Relaxed surfaces of Mn2V3O8 (C2/m)

Miller indices refer to the conventional cell with roughly a = 10.6 Å, b = 6.1 Å, c = 4.9 Å, beta = 109.9°. A slab's termination, or an adsorbate's site, needn't be the most stable one. Unless it was free, the lattice is the bulk crystal's, which may come from another functional.

A (31-1) slab (12 Mn, 48 O and 18 V atoms), relaxed in r2SCAN+U:
78
Lattice="9.6719 0 0 1.7682 10.2545 0 0 0 22.5729" pbc="T T F"
O 6.793 3.509 6.08
O 2.841 8.637 6.08
O 7.858 0.851 6.179
O 3.907 5.98 6.178
V 6.386 1.69 6.599
O 4.522 2.046 6.555
V 2.434 6.818 6.6
O 10.243 7.173 6.555
O 1.678 4.914 6.834
O 7.397 10.041 6.833
Mn 3.73 3.953 7.135
Mn 9.452 9.079 7.135
V 4.038 0.325 7.301
V 9.759 5.451 7.302
O 2.156 0.786 7.393
Mn 9.396 1.628 7.412
O 7.876 5.913 7.392
Mn 5.447 6.756 7.408
V 7.205 4.064 7.633
V 3.253 9.192 7.634
O 9.089 3.634 7.748
O 5.138 8.761 7.749
O 5.424 4.787 8.116
O 11.144 9.914 8.117
O 6.775 2.248 8.303
O 2.823 7.376 8.304
O 2.896 3.234 8.925
O 8.617 8.361 8.925
O 4.129 0.697 9.117
O 9.848 5.824 9.117
V 2.385 1.49 9.367
O 0.581 1.803 9.442
V 8.104 6.617 9.366
O 6.3 6.93 9.441
O 7.475 4.663 9.725
O 3.524 9.791 9.726
V 9.669 0.001 10.04
Mn 9.433 3.711 10.019
V 5.716 5.128 10.038
Mn 5.481 8.838 10.019
Mn 5.953 1.418 10.058
Mn 2.001 6.546 10.058
O 7.911 0.466 10.353
O 3.958 5.593 10.352
O 5.133 3.326 10.636
O 10.854 8.454 10.637
V 3.329 3.639 10.712
V 9.05 8.767 10.712
O 1.585 4.433 10.961
O 7.306 9.561 10.961
O 2.817 1.896 11.153
O 8.537 7.023 11.153
O 8.612 2.88 11.774
O 4.66 8.007 11.774
O 0.291 0.342 11.962
O 6.01 5.469 11.961
O 6.297 1.496 12.329
O 2.345 6.622 12.329
V 8.182 1.064 12.445
V 4.229 6.192 12.445
Mn 5.99 3.501 12.666
O 3.558 4.344 12.685
Mn 2.038 8.627 12.668
O 9.278 9.471 12.686
V 1.675 4.804 12.777
V 7.396 9.933 12.776
Mn 1.983 1.177 12.944
Mn 7.703 6.304 12.942
O 4.037 0.216 13.244
O 9.757 5.343 13.245
O 1.192 3.083 13.523
V 8.999 3.439 13.479
O 6.911 8.211 13.523
V 5.049 8.566 13.478
O 7.528 4.277 13.9
O 3.577 9.404 13.9
O 8.594 1.619 13.998
O 4.642 6.746 13.998

A (31-1) slab with H added as an adsorbate (1 H, 12 Mn, 48 O and 18 V atoms, net moment 1 μB), relaxed in r2SCAN+U with the first 26 atoms held:
79
Lattice="9.6719 0 0 1.7682 10.2545 0 0 0 22.5729" pbc="T T F"
O 6.793 3.509 6.08
O 2.841 8.637 6.08
O 7.858 0.851 6.179
O 3.907 5.98 6.178
V 6.386 1.69 6.599
O 4.522 2.046 6.555
V 2.434 6.818 6.6
O 10.243 7.173 6.555
O 1.678 4.914 6.834
O 7.397 10.041 6.833
Mn 3.73 3.953 7.135
Mn 9.452 9.079 7.135
V 4.038 0.325 7.301
V 9.759 5.451 7.302
O 2.156 0.786 7.393
Mn 9.396 1.628 7.412
O 7.876 5.913 7.392
Mn 5.447 6.756 7.408
V 7.205 4.064 7.633
V 3.253 9.192 7.634
O 9.089 3.634 7.748
O 5.138 8.761 7.749
O 5.424 4.787 8.116
O 11.144 9.914 8.117
O 6.775 2.248 8.303
O 2.823 7.376 8.304
O 8.595 8.362 8.885
O 2.942 3.271 8.971
O 4.123 0.738 9.081
O 9.817 5.85 9.102
V 8.063 6.647 9.301
V 2.344 1.446 9.372
O 0.559 1.796 9.42
O 6.268 6.904 9.462
O 7.47 4.68 9.723
O 3.577 9.786 9.688
Mn 5.907 1.386 9.995
Mn 9.302 3.633 10.045
Mn 1.976 6.546 10.009
V 5.706 5.067 10.082
Mn 5.418 8.783 10.07
V 1.765 10.177 10.057
O 3.918 5.556 10.349
O 7.74 0.395 10.404
O 10.888 8.407 10.558
O 5.218 3.237 10.672
V 3.373 3.644 10.674
V 8.971 8.829 10.718
O 1.45 4.384 10.917
O 7.16 9.58 11.026
O 2.782 1.905 11.127
O 8.475 7.141 11.119
O 0.263 0.359 11.808
O 8.399 2.795 11.787
O 4.554 7.922 11.814
O 5.977 5.404 12.011
V 8.116 0.966 12.497
V 4.16 6.123 12.544
O 2.226 6.494 12.529
O 3.506 4.247 12.569
V 1.517 4.723 12.631
O 9.324 9.345 12.637
Mn 1.674 8.486 12.681
O 6.216 1.344 12.766
Mn 5.85 3.41 12.759
V 7.207 9.905 12.837
Mn 1.885 1.269 12.903
Mn 7.66 6.311 12.864
O 9.43 5.205 13.046
O 3.669 0.183 13.261
V 5.025 8.577 13.444
V 8.834 3.41 13.478
O 6.889 8.209 13.546
O 1.11 3.166 13.584
O 8.756 1.452 13.97
O 3.181 9.232 14.003
O 7.358 3.962 14.111
O 4.573 6.657 14.064
H 2.948 9.181 14.934

A (31-1) slab with H added as an adsorbate (1 H, 12 Mn, 48 O and 18 V atoms, net moment 1 μB), relaxed in r2SCAN+U with the first 26 atoms held:
79
Lattice="9.6719 0 0 1.7682 10.2545 0 0 0 22.5729" pbc="T T F"
O 6.793 3.509 6.08
O 2.841 8.637 6.08
O 7.858 0.851 6.179
O 3.907 5.98 6.178
V 6.386 1.69 6.599
O 4.522 2.046 6.555
V 2.434 6.818 6.6
O 10.243 7.173 6.555
O 1.678 4.914 6.834
O 7.397 10.041 6.833
Mn 3.73 3.953 7.135
Mn 9.452 9.079 7.135
V 4.038 0.325 7.301
V 9.759 5.451 7.302
O 2.156 0.786 7.393
Mn 9.396 1.628 7.412
O 7.876 5.913 7.392
Mn 5.447 6.756 7.408
V 7.205 4.064 7.633
V 3.253 9.192 7.634
O 9.089 3.634 7.748
O 5.138 8.761 7.749
O 5.424 4.787 8.116
O 11.144 9.914 8.117
O 6.775 2.248 8.303
O 2.823 7.376 8.304
O 2.93 3.246 8.948
O 8.658 8.348 8.909
O 4.105 0.718 9.105
O 9.827 5.812 9.123
V 2.357 1.535 9.307
V 8.08 6.665 9.34
O 0.577 1.808 9.459
O 6.275 6.907 9.457
O 7.468 4.661 9.732
O 3.539 9.8 9.689
Mn 5.949 1.421 9.989
Mn 1.983 6.521 10.001
Mn 5.438 8.804 10.012
Mn 9.391 3.728 10.072
V 5.732 5.045 10.074
V 1.796 10.201 10.05
O 7.915 0.492 10.437
O 3.915 5.54 10.413
O 10.917 8.41 10.616
O 5.222 3.259 10.695
V 3.296 3.626 10.817
V 9.054 8.807 10.777
O 7.266 9.61 10.903
O 1.523 4.462 11.032
O 8.461 7.091 11.142
O 2.802 1.962 11.167
O 8.525 2.872 11.816
O 4.552 7.959 11.757
O 0.356 0.303 11.916
O 6.008 5.434 12.017
H 3.55 0.774 12.116
V 8.241 1.035 12.463
V 4.218 6.122 12.506
O 6.377 1.393 12.725
O 3.59 4.296 12.668
O 2.259 6.54 12.668
Mn 1.88 8.589 12.723
O 9.429 9.391 12.679
V 7.465 9.883 12.698
Mn 5.825 3.423 12.772
V 1.52 4.854 12.819
O 3.785 0.265 12.925
Mn 7.63 6.433 12.896
O 9.392 5.274 13.123
Mn 1.511 1.218 13.36
V 4.92 8.626 13.416
V 8.833 3.463 13.536
O 6.807 8.348 13.595
O 1.183 3.314 13.723
O 9.013 1.501 13.948
O 4.656 6.785 13.999
O 3.466 9.383 14.002
O 7.331 3.889 14.156

A (31-1) slab with H added as an adsorbate (1 H, 12 Mn, 48 O and 18 V atoms, net moment 1 μB), relaxed in r2SCAN+U with the first 26 atoms held:
79
Lattice="9.6719 0 0 1.7682 10.2545 0 0 0 22.5729" pbc="T T F"
O 6.793 3.509 6.08
O 2.841 8.637 6.08
O 7.858 0.851 6.179
O 3.907 5.98 6.178
V 6.386 1.69 6.599
O 4.522 2.046 6.555
V 2.434 6.818 6.6
O 10.243 7.173 6.555
O 1.678 4.914 6.834
O 7.397 10.041 6.833
Mn 3.73 3.953 7.135
Mn 9.452 9.079 7.135
V 4.038 0.325 7.301
V 9.759 5.451 7.302
O 2.156 0.786 7.393
Mn 9.396 1.628 7.412
O 7.876 5.913 7.392
Mn 5.447 6.756 7.408
V 7.205 4.064 7.633
V 3.253 9.192 7.634
O 9.089 3.634 7.748
O 5.138 8.761 7.749
O 5.424 4.787 8.116
O 11.144 9.914 8.117
O 6.775 2.248 8.303
O 2.823 7.376 8.304
O 2.875 3.288 8.961
O 8.646 8.393 8.964
O 4.117 0.773 9.1
O 9.859 5.832 9.089
V 2.388 1.523 9.382
O 0.575 1.771 9.438
V 8.042 6.531 9.389
O 6.277 6.957 9.448
O 7.513 4.664 9.728
O 3.559 9.78 9.722
Mn 5.944 1.472 10.017
Mn 9.418 3.686 10.024
Mn 1.958 6.5 9.987
V 1.8 10.19 10.036
V 5.68 5.117 10.071
Mn 5.368 8.748 10.079
O 7.927 0.399 10.301
O 3.811 5.635 10.598
V 9.086 8.792 10.632
O 10.946 8.369 10.656
O 5.044 3.315 10.75
V 3.285 3.676 10.768
O 7.129 9.488 10.962
O 1.468 4.446 11.085
O 8.58 7.02 11.102
O 2.7 1.932 11.2
O 8.619 2.789 11.744
O 4.382 7.955 11.907
O 0.308 0.269 11.96
O 6.36 1.416 12.112
O 6.026 5.605 12.089
V 8.2 0.989 12.39
H 6.299 4.812 12.612
V 4.044 6.048 12.586
Mn 2.209 8.535 12.598
O 9.171 9.412 12.581
V 7.322 9.999 12.668
O 3.512 4.208 12.791
O 2.163 6.442 12.849
V 1.382 4.721 12.892
Mn 7.792 6.628 12.894
Mn 1.892 1.235 13.007
Mn 5.105 2.75 13.009
O 9.233 5.185 13.24
O 4.258 0.698 13.392
V 8.551 3.395 13.443
O 6.791 8.324 13.555
V 4.973 8.474 13.588
O 1.043 3.166 13.663
O 6.894 3.725 13.734
O 8.569 1.503 13.968
O 3.681 9.561 13.957
O 4.564 6.735 14.105

A (31-1) slab with H added as an adsorbate (1 H, 12 Mn, 48 O and 18 V atoms, net moment 1 μB), relaxed in r2SCAN+U with the first 26 atoms held:
79
Lattice="9.6719 0 0 1.7682 10.2545 0 0 0 22.5729" pbc="T T F"
O 6.793 3.509 6.08
O 2.841 8.637 6.08
O 7.858 0.851 6.179
O 3.907 5.98 6.178
V 6.386 1.69 6.599
O 4.522 2.046 6.555
V 2.434 6.818 6.6
O 10.243 7.173 6.555
O 1.678 4.914 6.834
O 7.397 10.041 6.833
Mn 3.73 3.953 7.135
Mn 9.452 9.079 7.135
V 4.038 0.325 7.301
V 9.759 5.451 7.302
O 2.156 0.786 7.393
Mn 9.396 1.628 7.412
O 7.876 5.913 7.392
Mn 5.447 6.756 7.408
V 7.205 4.064 7.633
V 3.253 9.192 7.634
O 9.089 3.634 7.748
O 5.138 8.761 7.749
O 5.424 4.787 8.116
O 11.144 9.914 8.117
O 6.775 2.248 8.303
O 2.823 7.376 8.304
O 2.922 3.227 8.946
O 8.64 8.369 8.92
O 4.14 0.693 9.11
O 9.855 5.802 9.125
V 2.347 1.449 9.377
O 0.588 1.813 9.438
V 8.108 6.631 9.387
O 6.292 6.933 9.437
O 7.472 4.665 9.746
O 3.557 9.79 9.729
Mn 5.92 1.427 10.03
Mn 9.451 3.722 10.004
V 5.72 5.132 10.032
Mn 5.486 8.851 10.018
V 11.399 10.208 10.032
Mn 2.012 6.531 10.05
O 7.849 0.519 10.417
O 3.961 5.598 10.393
O 5.141 3.325 10.663
V 3.334 3.623 10.701
O 10.9 8.388 10.665
V 9.098 8.823 10.684
O 1.608 4.425 11.006
O 7.262 9.559 11.043
O 8.523 7.014 11.139
O 2.832 1.875 11.174
O 8.667 2.882 11.781
O 4.751 8.027 11.852
O 0.263 0.319 11.979
O 6.009 5.476 11.975
V 8.192 1.079 12.422
O 6.264 1.523 12.403
O 2.374 6.617 12.4
V 4.258 6.204 12.485
Mn 5.888 3.529 12.723
Mn 1.896 8.598 12.684
O 3.605 4.344 12.753
V 1.723 4.802 12.813
Mn 7.799 6.146 12.828
O 9.292 9.481 12.758
V 7.466 10.025 12.784
Mn 1.91 1.202 12.899
O 9.797 5.325 13.305
O 4.105 0.084 13.459
V 9.02 3.415 13.493
O 1.208 3.066 13.564
V 4.95 8.606 13.55
O 7.034 8.066 13.686
O 7.531 4.252 13.89
O 3.479 9.376 13.915
O 8.589 1.616 14
O 4.645 6.77 14.053
H 7.371 8.123 14.589

A (31-1) slab with H added as an adsorbate (1 H, 12 Mn, 48 O and 18 V atoms, net moment 1 μB), relaxed in r2SCAN+U with the first 26 atoms held:
79
Lattice="9.6719 0 0 1.7682 10.2545 0 0 0 22.5729" pbc="T T F"
O 6.793 3.509 6.08
O 2.841 8.637 6.08
O 7.858 0.851 6.179
O 3.907 5.98 6.178
V 6.386 1.69 6.599
O 4.522 2.046 6.555
V 2.434 6.818 6.6
O 10.243 7.173 6.555
O 1.678 4.914 6.834
O 7.397 10.041 6.833
Mn 3.73 3.953 7.135
Mn 9.452 9.079 7.135
V 4.038 0.325 7.301
V 9.759 5.451 7.302
O 2.156 0.786 7.393
Mn 9.396 1.628 7.412
O 7.876 5.913 7.392
Mn 5.447 6.756 7.408
V 7.205 4.064 7.633
V 3.253 9.192 7.634
O 9.089 3.634 7.748
O 5.138 8.761 7.749
O 5.424 4.787 8.116
O 11.144 9.914 8.117
O 6.775 2.248 8.303
O 2.823 7.376 8.304
O 8.633 8.371 8.913
O 2.954 3.295 8.963
O 4.144 0.71 9.086
O 9.811 5.842 9.115
V 8.078 6.665 9.325
V 2.292 1.409 9.4
O 0.506 1.848 9.462
O 6.275 6.91 9.461
O 7.483 4.678 9.749
O 3.597 9.752 9.733
Mn 5.918 1.39 9.983
Mn 1.964 6.544 9.994
Mn 5.514 8.855 9.983
Mn 9.354 3.674 10.099
V 5.744 5.042 10.076
V 1.817 10.219 10.063
O 7.801 0.407 10.462
O 3.924 5.594 10.457
V 3.335 3.668 10.622
O 10.92 8.371 10.645
O 5.223 3.239 10.669
V 9.055 8.848 10.732
O 1.513 4.437 10.974
O 7.206 9.627 11.032
O 2.778 1.937 11.145
O 8.448 7.173 11.134
O 8.456 2.773 11.843
O 4.582 7.962 11.807
O 0.305 0.289 12.016
O 6.008 5.392 12.002
V 4.185 6.007 12.525
V 8.191 0.946 12.58
O 3.592 4.221 12.647
O 2.271 6.46 12.71
Mn 1.753 8.513 12.708
O 9.318 9.359 12.685
Mn 5.794 3.399 12.764
V 1.523 4.759 12.756
V 7.272 9.943 12.831
Mn 1.912 1.311 12.888
O 6.216 1.34 12.851
Mn 7.657 6.333 12.863
O 9.412 5.226 13.056
O 3.659 0.078 13.211
V 5.021 8.511 13.361
V 8.802 3.429 13.523
O 1.142 3.212 13.632
O 6.896 8.274 13.569
O 4.701 6.695 13.998
O 8.732 1.519 14.067
O 7.313 3.991 14.097
O 3.298 9.036 14.15
H 3.139 8.529 14.955

A (31-1) slab with H added as an adsorbate (1 H, 12 Mn, 48 O and 18 V atoms, net moment 1 μB), relaxed in r2SCAN+U with the first 26 atoms held:
79
Lattice="9.6719 0 0 1.7682 10.2545 0 0 0 22.5729" pbc="T T F"
O 6.793 3.509 6.08
O 2.841 8.637 6.08
O 7.858 0.851 6.179
O 3.907 5.98 6.178
V 6.386 1.69 6.599
O 4.522 2.046 6.555
V 2.434 6.818 6.6
O 10.243 7.173 6.555
O 1.678 4.914 6.834
O 7.397 10.041 6.833
Mn 3.73 3.953 7.135
Mn 9.452 9.079 7.135
V 4.038 0.325 7.301
V 9.759 5.451 7.302
O 2.156 0.786 7.393
Mn 9.396 1.628 7.412
O 7.876 5.913 7.392
Mn 5.447 6.756 7.408
V 7.205 4.064 7.633
V 3.253 9.192 7.634
O 9.089 3.634 7.748
O 5.138 8.761 7.749
O 5.424 4.787 8.116
O 11.144 9.914 8.117
O 6.775 2.248 8.303
O 2.823 7.376 8.304
O 8.64 8.373 8.895
O 2.961 3.222 8.975
O 4.125 0.693 9.119
O 9.832 5.806 9.118
V 2.331 1.488 9.334
V 8.076 6.653 9.363
O 0.577 1.82 9.454
O 6.264 6.911 9.451
O 7.469 4.668 9.745
O 3.569 9.807 9.693
Mn 5.933 1.411 9.976
Mn 2.004 6.477 9.973
Mn 5.461 8.827 10.024
V 11.423 10.19 10.044
Mn 9.395 3.723 10.073
V 5.727 5.054 10.069
O 7.852 0.529 10.445
O 3.921 5.539 10.442
O 10.955 8.322 10.649
O 5.224 3.253 10.716
V 9.154 8.831 10.661
V 3.307 3.607 10.805
O 1.539 4.471 11.046
O 7.303 9.57 11.016
O 8.486 7.073 11.105
O 2.766 1.95 11.203
O 8.519 2.852 11.825
O 4.56 7.965 11.798
O 0.31 0.278 11.941
O 6.018 5.443 12.025
H 3.571 0.732 12.091
V 8.22 1.013 12.477
V 4.236 6.122 12.544
O 3.617 4.291 12.689
Mn 1.896 8.558 12.704
O 9.374 9.39 12.654
O 6.306 1.377 12.807
Mn 5.787 3.446 12.793
V 1.536 4.841 12.836
Mn 7.671 6.413 12.825
O 2.286 6.521 12.766
V 7.5 9.9 12.791
O 3.805 0.264 12.925
O 9.399 5.257 13.117
Mn 1.531 1.252 13.266
V 4.908 8.645 13.444
V 8.822 3.455 13.536
O 6.855 8.43 13.631
O 1.176 3.298 13.729
O 8.964 1.494 13.958
O 4.716 6.805 14.025
O 3.467 9.399 14
O 7.32 3.883 14.153

A (31-1) slab with H added as an adsorbate (1 H, 12 Mn, 48 O and 18 V atoms, net moment 1 μB), relaxed in r2SCAN+U with the first 26 atoms held:
79
Lattice="9.6719 0 0 1.7682 10.2545 0 0 0 22.5729" pbc="T T F"
O 6.793 3.509 6.08
O 2.841 8.637 6.08
O 7.858 0.851 6.179
O 3.907 5.98 6.178
V 6.386 1.69 6.599
O 4.522 2.046 6.555
V 2.434 6.818 6.6
O 10.243 7.173 6.555
O 1.678 4.914 6.834
O 7.397 10.041 6.833
Mn 3.73 3.953 7.135
Mn 9.452 9.079 7.135
V 4.038 0.325 7.301
V 9.759 5.451 7.302
O 2.156 0.786 7.393
Mn 9.396 1.628 7.412
O 7.876 5.913 7.392
Mn 5.447 6.756 7.408
V 7.205 4.064 7.633
V 3.253 9.192 7.634
O 9.089 3.634 7.748
O 5.138 8.761 7.749
O 5.424 4.787 8.116
O 11.144 9.914 8.117
O 6.775 2.248 8.303
O 2.823 7.376 8.304
O 8.64 8.373 8.91
O 2.948 3.284 8.962
O 4.131 0.74 9.08
O 9.809 5.833 9.116
V 8.078 6.676 9.329
V 2.308 1.419 9.391
O 0.564 1.837 9.446
O 6.272 6.908 9.458
O 7.483 4.675 9.75
O 3.604 9.791 9.726
Mn 5.912 1.395 9.987
Mn 1.961 6.526 9.983
Mn 5.481 8.836 10
Mn 9.36 3.675 10.097
V 5.751 5.042 10.076
V 1.764 10.177 10.078
O 7.755 0.424 10.469
O 3.918 5.588 10.462
V 3.335 3.673 10.628
O 5.22 3.245 10.666
O 10.917 8.319 10.667
V 9.062 8.859 10.738
O 1.515 4.426 10.977
O 7.173 9.607 11.033
O 2.796 1.927 11.134
O 8.437 7.17 11.132
O 8.459 2.764 11.836
O 4.558 7.946 11.819
O 0.282 0.273 12.027
O 5.999 5.39 12
V 4.179 5.996 12.533
V 8.172 0.939 12.585
O 3.594 4.205 12.645
O 2.264 6.44 12.745
Mn 1.744 8.496 12.72
O 9.299 9.359 12.691
O 6.192 1.336 12.847
Mn 5.777 3.392 12.769
V 1.515 4.75 12.766
V 7.249 9.935 12.824
Mn 1.899 1.299 12.867
Mn 7.651 6.332 12.854
O 9.405 5.217 13.044
O 3.629 0.065 13.211
V 5.006 8.496 13.371
V 8.792 3.422 13.515
O 1.135 3.196 13.624
O 6.881 8.27 13.573
O 4.7 6.674 14.006
O 8.708 1.52 14.071
O 7.305 3.992 14.086
O 3.285 8.992 14.175
H 3.132 8.435 14.948

A (31-1) slab with H added as an adsorbate (1 H, 12 Mn, 48 O and 18 V atoms, net moment 1 μB), relaxed in r2SCAN+U with the first 26 atoms held:
79
Lattice="9.6719 0 0 1.7682 10.2545 0 0 0 22.5729" pbc="T T F"
O 6.793 3.509 6.08
O 2.841 8.637 6.08
O 7.858 0.851 6.179
O 3.907 5.98 6.178
V 6.386 1.69 6.599
O 4.522 2.046 6.555
V 2.434 6.818 6.6
O 10.243 7.173 6.555
O 1.678 4.914 6.834
O 7.397 10.041 6.833
Mn 3.73 3.953 7.135
Mn 9.452 9.079 7.135
V 4.038 0.325 7.301
V 9.759 5.451 7.302
O 2.156 0.786 7.393
Mn 9.396 1.628 7.412
O 7.876 5.913 7.392
Mn 5.447 6.756 7.408
V 7.205 4.064 7.633
V 3.253 9.192 7.634
O 9.089 3.634 7.748
O 5.138 8.761 7.749
O 5.424 4.787 8.116
O 11.144 9.914 8.117
O 6.775 2.248 8.303
O 2.823 7.376 8.304
O 8.615 8.388 8.926
O 2.959 3.277 8.973
O 4.142 0.723 9.091
O 9.824 5.839 9.113
V 2.321 1.402 9.4
O 0.572 1.844 9.444
V 8.083 6.658 9.36
O 6.27 6.907 9.453
O 7.482 4.663 9.74
O 3.599 9.782 9.724
Mn 5.945 1.374 9.987
Mn 1.986 6.502 9.987
Mn 5.494 8.835 9.993
Mn 9.344 3.658 10.073
V 5.749 5.049 10.071
V 11.422 10.227 10.07
O 3.925 5.575 10.442
O 7.798 0.466 10.471
V 3.368 3.643 10.639
O 5.229 3.232 10.666
O 10.862 8.33 10.66
V 9.101 8.797 10.728
O 1.502 4.416 10.963
O 7.235 9.553 11.027
O 2.801 1.911 11.145
O 8.443 7.065 11.136
O 8.484 2.783 11.831
O 4.581 7.951 11.817
O 0.3 0.249 12.03
O 6.002 5.385 11.995
V 4.185 6.017 12.523
V 8.176 0.941 12.551
O 3.575 4.215 12.638
V 1.544 4.724 12.71
O 2.284 6.471 12.659
Mn 1.783 8.501 12.727
O 9.308 9.357 12.674
O 6.196 1.334 12.812
Mn 5.835 3.399 12.758
V 7.296 9.913 12.815
Mn 1.913 1.286 12.892
Mn 7.679 6.282 12.878
O 9.474 5.213 13.101
O 3.674 0.059 13.196
V 5.041 8.502 13.371
V 8.84 3.42 13.516
O 1.139 3.168 13.628
O 6.904 8.258 13.581
O 4.698 6.679 14.003
O 8.69 1.514 14.052
O 7.349 4.038 14.068
O 3.323 9.035 14.17
H 3.164 8.535 14.979

A (31-1) slab (12 Mn, 48 O and 18 V atoms), relaxed in r2SCAN+U with the first 26 atoms held:
78
Lattice="9.6719 0 0 1.7682 10.2545 0 0 0 22.5729" pbc="T T F"
O 6.793 3.509 6.08
O 2.841 8.637 6.08
O 7.858 0.851 6.179
O 3.907 5.98 6.178
V 6.386 1.69 6.599
O 4.522 2.046 6.555
V 2.434 6.818 6.6
O 10.243 7.173 6.555
O 1.678 4.914 6.834
O 7.397 10.041 6.833
Mn 3.73 3.953 7.135
Mn 9.452 9.079 7.135
V 4.038 0.325 7.301
V 9.759 5.451 7.302
O 2.156 0.786 7.393
Mn 9.396 1.628 7.412
O 7.876 5.913 7.392
Mn 5.447 6.756 7.408
V 7.205 4.064 7.633
V 3.253 9.192 7.634
O 9.089 3.634 7.748
O 5.138 8.761 7.749
O 5.424 4.787 8.116
O 11.144 9.914 8.117
O 6.775 2.248 8.303
O 2.823 7.376 8.304
O 8.628 8.379 8.923
O 2.953 3.282 8.97
O 4.141 0.725 9.093
O 9.825 5.836 9.113
V 2.321 1.407 9.396
O 0.572 1.842 9.448
V 8.082 6.653 9.363
O 6.272 6.908 9.45
O 7.484 4.662 9.735
O 3.597 9.79 9.724
Mn 5.942 1.373 9.993
Mn 1.985 6.504 9.989
Mn 5.487 8.833 10.003
Mn 9.357 3.669 10.078
V 5.755 5.043 10.066
V 11.419 10.222 10.075
O 3.926 5.584 10.436
O 7.791 0.456 10.472
V 3.358 3.661 10.635
O 5.225 3.236 10.658
O 10.866 8.324 10.684
V 9.104 8.783 10.72
O 1.512 4.432 10.973
O 7.245 9.532 11.022
O 2.801 1.922 11.14
O 8.432 7.06 11.142
O 8.474 2.783 11.822
O 4.525 7.98 11.8
O 0.277 0.252 12.036
O 6.007 5.389 11.976
V 8.15 0.95 12.548
V 4.202 6.034 12.501
O 3.596 4.229 12.635
V 1.539 4.746 12.737
O 2.296 6.471 12.677
O 9.291 9.343 12.689
O 6.171 1.321 12.801
Mn 5.797 3.392 12.758
Mn 1.781 8.5 12.769
V 7.339 9.854 12.815
Mn 1.874 1.31 12.851
Mn 7.643 6.313 12.9
O 3.657 0.011 13.107
O 9.46 5.223 13.096
V 4.86 8.579 13.387
V 8.818 3.43 13.505
O 1.137 3.178 13.615
O 6.847 8.299 13.616
O 4.78 6.721 13.95
O 8.677 1.525 14.042
O 7.326 4.041 14.046
O 3.384 8.97 14.065
